Relaxed structures from a DFT study of an ordered alloy with B on 1 of 2 Al sites in AlN (P63mc); wurtzite structure, neutral AlBN2 cell of symmetry P3m1, B fills whole (0001) planes, in tension along [0001]

They can include metastable forms, forms that only their symmetry keeps from distorting, and reference structures, such as a clean host or a free molecule. Many lattices were held, and may come from another functional.

The crystal with its guest (AlBN2), relaxed in r2SCAN with the lattice free:
{"group": "P3m1", "cell": {"a": 2.858, "c": 4.646}, "sites": [["Al", "1a", 0, 0, 0.4952], ["B", "1c", "2/3", "1/3", 0.0162], ["N", "1a", 0, 0, 0.9003], ["N", "1c", "2/3", "1/3", 0.3423]]}

The crystal with its guest (AlBN2), relaxed in r2SCAN with its tensile strain held at 1% and its other strains free:
{"group": "P3m1", "cell": {"a": 2.854, "c": 4.692}, "sites": [["Al", "1a", 0, 0, 0.496], ["B", "1c", "2/3", "1/3", 0.0166], ["N", "1a", 0, 0, 0.9001], ["N", "1c", "2/3", "1/3", 0.3413]]}

The crystal with its guest (AlBN2), relaxed in r2SCAN with its tensile strain held at 2.5% and its other strains free:
{"group": "P3m1", "cell": {"a": 2.847, "c": 4.762}, "sites": [["Al", "1c", "2/3", "1/3", 0.4967], ["B", "1b", "1/3", "2/3", 0.0171], ["N", "1b", "1/3", "2/3", 0.3401], ["N", "1c", "2/3", "1/3", 0.9001]]}

The crystal with its guest (AlBN2), relaxed in r2SCAN with its tensile strain held at 5% and its other strains free:
{"group": "P3m1", "cell": {"a": 2.839, "c": 4.878}, "sites": [["Al", "1b", "1/3", "2/3", 0.4972], ["B", "1a", 0, 0, 0.0176], ["N", "1a", 0, 0, 0.3387], ["N", "1b", "1/3", "2/3", 0.9005]]}

The crystal with its guest (AlBN2), relaxed in r2SCAN with its tensile strain held at 7.5% and its other strains free:
{"group": "P3m1", "cell": {"a": 2.831, "c": 4.994}, "sites": [["Al", "1a", 0, 0, 0.4967], ["B", "1c", "2/3", "1/3", 0.0178], ["N", "1a", 0, 0, 0.902], ["N", "1c", "2/3", "1/3", 0.3375]]}

The crystal with its guest (AlBN2), relaxed in r2SCAN with its tensile strain held at 10% and its other strains free:
{"group": "P3m1", "cell": {"a": 2.825, "c": 5.11}, "sites": [["Al", "1a", 0, 0, 0.4948], ["B", "1c", "2/3", "1/3", 0.0174], ["N", "1a", 0, 0, 0.9047], ["N", "1c", "2/3", "1/3", 0.3371]]}

The crystal with its guest (AlBN2), relaxed in r2SCAN with its tensile strain held at 12.5% and its other strains free:
{"group": "P3m1", "cell": {"a": 2.82, "c": 5.226}, "sites": [["Al", "1b", "1/3", "2/3", 0.4916], ["B", "1a", 0, 0, 0.0165], ["N", "1a", 0, 0, 0.3374], ["N", "1b", "1/3", "2/3", 0.9085]]}

The crystal with its guest (AlBN2), relaxed in r2SCAN with its tensile strain held at 17.5% and its other strains free:
{"group": "P3m1", "cell": {"a": 2.815, "c": 5.459}, "sites": [["Al", "1b", "1/3", "2/3", 0.4802], ["B", "1a", 0, 0, 0.0126], ["N", "1a", 0, 0, 0.34], ["N", "1b", "1/3", "2/3", 0.9212]]}

The crystal with its guest (AlBN2), relaxed in r2SCAN with its tensile strain held at 16.25% and its other strains free:
{"group": "P3m1", "cell": {"a": 2.816, "c": 5.401}, "sites": [["Al", "1a", 0, 0, 0.4836], ["B", "1c", "2/3", "1/3", 0.0138], ["N", "1a", 0, 0, 0.9175], ["N", "1c", "2/3", "1/3", 0.3391]]}

The crystal with its guest (AlBN2), relaxed in r2SCAN with its tensile strain held at 15% and its other strains free:
{"group": "P3m1", "cell": {"a": 2.817, "c": 5.343}, "sites": [["Al", "1a", 0, 0, 0.4866], ["B", "1c", "2/3", "1/3", 0.0148], ["N", "1a", 0, 0, 0.9142], ["N", "1c", "2/3", "1/3", 0.3384]]}

The crystal with its guest (AlBN2), relaxed in PBEsol with the lattice free:
{"group": "P3m1", "cell": {"a": 2.852, "c": 4.666}, "sites": [["Al", "1a", 0, 0, 0.4967], ["B", "1c", "2/3", "1/3", 0.0151], ["N", "1a", 0, 0, 0.902], ["N", "1c", "2/3", "1/3", 0.3403]]}

The crystal with its guest (AlBN2), relaxed in PBEsol with its tensile strain held at 1% and its other strains free:
{"group": "P3m1", "cell": {"a": 2.846, "c": 4.712}, "sites": [["Al", "1c", "2/3", "1/3", 0.4974], ["B", "1b", "1/3", "2/3", 0.0155], ["N", "1b", "1/3", "2/3", 0.3392], ["N", "1c", "2/3", "1/3", 0.9018]]}

The crystal with its guest (AlBN2), relaxed in PBEsol with its tensile strain held at 2.5% and its other strains free:
{"group": "P3m1", "cell": {"a": 2.84, "c": 4.782}, "sites": [["Al", "1b", "1/3", "2/3", 0.4982], ["B", "1a", 0, 0, 0.0161], ["N", "1a", 0, 0, 0.3379], ["N", "1b", "1/3", "2/3", 0.9018]]}

The crystal with its guest (AlBN2), relaxed in PBEsol with its tensile strain held at 5% and its other strains free:
{"group": "P3m1", "cell": {"a": 2.831, "c": 4.899}, "sites": [["Al", "1a", 0, 0, 0.4987], ["B", "1c", "2/3", "1/3", 0.0169], ["N", "1a", 0, 0, 0.9023], ["N", "1c", "2/3", "1/3", 0.3362]]}

The crystal with its guest (AlBN2), relaxed in PBEsol with its tensile strain held at 7.5% and its other strains free:
{"group": "P3m1", "cell": {"a": 2.823, "c": 5.015}, "sites": [["Al", "1b", "1/3", "2/3", 0.498], ["B", "1a", 0, 0, 0.0174], ["N", "1a", 0, 0, 0.3347], ["N", "1b", "1/3", "2/3", 0.9039]]}

The crystal with its guest (AlBN2), relaxed in PBEsol with its tensile strain held at 10% and its other strains free:
{"group": "P3m1", "cell": {"a": 2.817, "c": 5.132}, "sites": [["Al", "1a", 0, 0, 0.496], ["B", "1c", "2/3", "1/3", 0.0174], ["N", "1a", 0, 0, 0.9067], ["N", "1c", "2/3", "1/3", 0.3339]]}

The crystal with its guest (AlBN2), relaxed in PBEsol with its tensile strain held at 12.5% and its other strains free:
{"group": "P3m1", "cell": {"a": 2.813, "c": 5.249}, "sites": [["Al", "1c", "2/3", "1/3", 0.4926], ["B", "1b", "1/3", "2/3", 0.0171], ["N", "1b", "1/3", "2/3", 0.3335], ["N", "1c", "2/3", "1/3", 0.9108]]}

The crystal with its guest (AlBN2), relaxed in PBEsol with its tensile strain held at 17.5% and its other strains free:
{"group": "P3m1", "cell": {"a": 2.808, "c": 5.482}, "sites": [["Al", "1a", 0, 0, 0.4806], ["B", "1c", "2/3", "1/3", 0.0154], ["N", "1a", 0, 0, 0.9241], ["N", "1c", "2/3", "1/3", 0.3338]]}

The crystal with its guest (AlBN2), relaxed in PBEsol with its tensile strain held at 16.25% and its other strains free:
{"group": "P3m1", "cell": {"a": 2.809, "c": 5.424}, "sites": [["Al", "1a", 0, 0, 0.4842], ["B", "1c", "2/3", "1/3", 0.016], ["N", "1a", 0, 0, 0.9203], ["N", "1c", "2/3", "1/3", 0.3336]]}

The crystal with its guest (AlBN2), relaxed in PBEsol with its tensile strain held at 15% and its other strains free:
{"group": "P3m1", "cell": {"a": 2.81, "c": 5.365}, "sites": [["Al", "1a", 0, 0, 0.4872], ["B", "1c", "2/3", "1/3", 0.0165], ["N", "1a", 0, 0, 0.9168], ["N", "1c", "2/3", "1/3", 0.3334]]}

The crystal with its guest (AlBN2), relaxed in RPBE with the lattice free:
{"group": "P3m1", "cell": {"a": 2.888, "c": 4.703}, "sites": [["Al", "1a", 0, 0, 0.4955], ["B", "1c", "2/3", "1/3", 0.0161], ["N", "1a", 0, 0, 0.9012], ["N", "1c", "2/3", "1/3", 0.3412]]}

The crystal with its guest (AlBN2), relaxed in RPBE with its tensile strain held at 1% and its other strains free:
{"group": "P3m1", "cell": {"a": 2.883, "c": 4.75}, "sites": [["Al", "1a", 0, 0, 0.4962], ["B", "1c", "2/3", "1/3", 0.0164], ["N", "1a", 0, 0, 0.9011], ["N", "1c", "2/3", "1/3", 0.3403]]}

The crystal with its guest (AlBN2), relaxed in RPBE with its tensile strain held at 2.5% and its other strains free:
{"group": "P3m1", "cell": {"a": 2.877, "c": 4.82}, "sites": [["Al", "1a", 0, 0, 0.4969], ["B", "1c", "2/3", "1/3", 0.017], ["N", "1a", 0, 0, 0.9012], ["N", "1c", "2/3", "1/3", 0.339]]}

The crystal with its guest (AlBN2), relaxed in RPBE with its tensile strain held at 5% and its other strains free:
{"group": "P3m1", "cell": {"a": 2.868, "c": 4.938}, "sites": [["Al", "1a", 0, 0, 0.4972], ["B", "1c", "2/3", "1/3", 0.0176], ["N", "1a", 0, 0, 0.9017], ["N", "1c", "2/3", "1/3", 0.3374]]}

The crystal with its guest (AlBN2), relaxed in RPBE with its tensile strain held at 7.5% and its other strains free:
{"group": "P3m1", "cell": {"a": 2.861, "c": 5.056}, "sites": [["Al", "1a", 0, 0, 0.4965], ["B", "1c", "2/3", "1/3", 0.0179], ["N", "1a", 0, 0, 0.9035], ["N", "1c", "2/3", "1/3", 0.3361]]}

The crystal with its guest (AlBN2), relaxed in RPBE with its tensile strain held at 10% and its other strains free:
{"group": "P3m1", "cell": {"a": 2.855, "c": 5.173}, "sites": [["Al", "1c", "2/3", "1/3", 0.4943], ["B", "1b", "1/3", "2/3", 0.0176], ["N", "1b", "1/3", "2/3", 0.3356], ["N", "1c", "2/3", "1/3", 0.9065]]}

The crystal with its guest (AlBN2), relaxed in RPBE with its tensile strain held at 12.5% and its other strains free:
{"group": "P3m1", "cell": {"a": 2.85, "c": 5.291}, "sites": [["Al", "1b", "1/3", "2/3", 0.4906], ["B", "1a", 0, 0, 0.017], ["N", "1a", 0, 0, 0.3355], ["N", "1b", "1/3", "2/3", 0.9109]]}

The crystal with its guest (AlBN2), relaxed in RPBE with its tensile strain held at 15% and its other strains free:
{"group": "P3m1", "cell": {"a": 2.847, "c": 5.408}, "sites": [["Al", "1c", "2/3", "1/3", 0.4852], ["B", "1b", "1/3", "2/3", 0.0158], ["N", "1b", "1/3", "2/3", 0.3361], ["N", "1c", "2/3", "1/3", 0.917]]}

The crystal with its guest (AlBN2), relaxed in RPBE with its tensile strain held at 17.5% and its other strains free:
{"group": "P3m1", "cell": {"a": 2.845, "c": 5.526}, "sites": [["Al", "1a", 0, 0, 0.4781], ["B", "1c", "2/3", "1/3", 0.0141], ["N", "1a", 0, 0, 0.9246], ["N", "1c", "2/3", "1/3", 0.3371]]}

The crystal with its guest (AlBN2), relaxed in RPBE with its tensile strain held at 16.25% and its other strains free:
{"group": "P3m1", "cell": {"a": 2.846, "c": 5.467}, "sites": [["Al", "1a", 0, 0, 0.4818], ["B", "1c", "2/3", "1/3", 0.015], ["N", "1a", 0, 0, 0.9206], ["N", "1c", "2/3", "1/3", 0.3366]]}

The crystal with its guest (AlBN2), relaxed in RPBE with its tensile strain held at 14.08% and its other strains free:
{"group": "P3m1", "cell": {"a": 2.848, "c": 5.365}, "sites": [["Al", "1a", 0, 0, 0.4872], ["B", "1c", "2/3", "1/3", 0.0163], ["N", "1a", 0, 0, 0.9147], ["N", "1c", "2/3", "1/3", 0.3358]]}
